Relaxed point defects in GaNi2S3 (Pnma)

Each is one defect in a periodic cell, named by the atoms that it adds and removes. Nearby atoms may have rearranged, and its site needn't be the most stable one. Unless it was free, the lattice is the bulk crystal's, which may come from another functional.

One S vacancy (Ga16Ni32S47, net moment 0.1 μB), relaxed in r2SCAN:
95
Lattice="-12.3036 0 -0.1311 12.1695 0 -12.3898 -6.0847 -11.0296 6.1949" pbc="T T T"
Ga -1.006 -2.783 -9.837
S 1.337 -2.757 -9.794
Ga 5.166 -2.761 -9.781
S 7.496 -2.781 -9.746
Ni 2.202 -4.672 -8.899
Ni 8.308 -4.711 -8.851
Ni 2.186 -0.827 -8.935
Ni 8.302 -0.85 -8.83
S -1.804 -4.608 -8.711
S 4.383 -4.588 -8.658
S -1.817 -0.936 -8.746
S 4.376 -0.913 -8.693
S -4.784 -4.604 -6.873
S -4.843 -0.932 -6.904
S -4.672 -8.272 -6.765
Ga -2.326 -8.272 -6.771
S 1.351 -4.496 -6.827
Ni -0.768 -0.858 -6.79
S 1.462 -0.735 -6.809
S 1.47 -8.272 -6.722
Ga 3.81 -8.272 -6.712
Ni -0.849 -4.601 -6.705
Ni 5.312 -4.647 -6.643
Ni 5.263 -0.828 -6.646
Ni 0.672 -10.199 -5.794
Ni 0.672 -6.345 -5.794
Ga -4.018 -2.746 -5.787
S -1.672 -2.693 -5.78
Ni -5.482 -10.138 -5.739
S -1.535 -10.102 -5.655
Ni -5.482 -6.406 -5.739
S -1.535 -6.443 -5.655
S 4.496 -2.739 -5.716
Ga 2.148 -2.632 -5.743
S 4.608 -10.09 -5.586
S 4.608 -6.455 -5.586
S 1.544 -10.092 -3.754
S 1.544 -6.453 -3.754
Ni -8.573 -10.176 -3.665
S -4.587 -9.989 -3.708
S -4.587 -6.555 -3.708
Ni -8.573 -6.368 -3.665
Ni -2.394 -10.141 -3.596
Ni -2.394 -6.404 -3.596
S -4.748 -2.757 -3.599
Ga -0.918 -2.754 -3.586
Ga -7.09 -2.732 -3.642
S 1.411 -2.734 -3.552
S -7.726 -8.272 -2.79
Ni -3.898 -4.688 -2.74
Ni -3.883 -0.843 -2.704
Ni 2.223 -0.804 -2.657
S -1.649 -8.272 -2.569
Ga 0.687 -8.272 -2.623
Ni 2.217 -4.665 -2.635
S -7.902 -4.579 -2.551
S -1.709 -4.602 -2.498
S -7.889 -0.906 -2.516
S -1.702 -0.926 -2.463
Ga -5.385 -8.272 -2.221
S -10.927 -4.583 -0.709
S -10.869 -0.911 -0.678
S -10.782 -8.272 -0.58
Ga -8.444 -8.272 -0.624
S -4.623 -4.78 -0.614
Ni -6.852 -4.656 -0.595
S -4.733 -1.019 -0.632
Ni -0.822 -4.687 -0.451
Ni -6.934 -0.914 -0.51
Ga -2.752 -8.272 -0.372
Ni -0.773 -0.868 -0.448
Ni -5.175 -9.446 0.188
Ni -5.175 -7.098 0.188
Ni -11.615 -10.146 0.356
Ni -11.615 -6.398 0.356
Ga -10.103 -2.769 0.408
S -7.757 -2.821 0.414
S -7.413 -10.001 0.483
S -7.413 -6.544 0.483
Ga -3.937 -2.883 0.451
S -1.589 -2.775 0.479
S -1.5 -10.045 0.587
S -1.5 -6.499 0.587
S -10.593 -10.097 2.332
S -4.489 -10.042 2.325
S -4.489 -6.502 2.325
S -10.593 -6.448 2.332
Ni -14.61 -10.168 2.518
Ni -8.381 -10.182 2.537
Ni -14.61 -6.376 2.518
Ni -8.381 -6.363 2.537
S -13.745 -8.272 3.437
Ga -11.403 -8.272 3.456
S -7.592 -8.272 3.505
Ga -5.249 -8.272 3.543
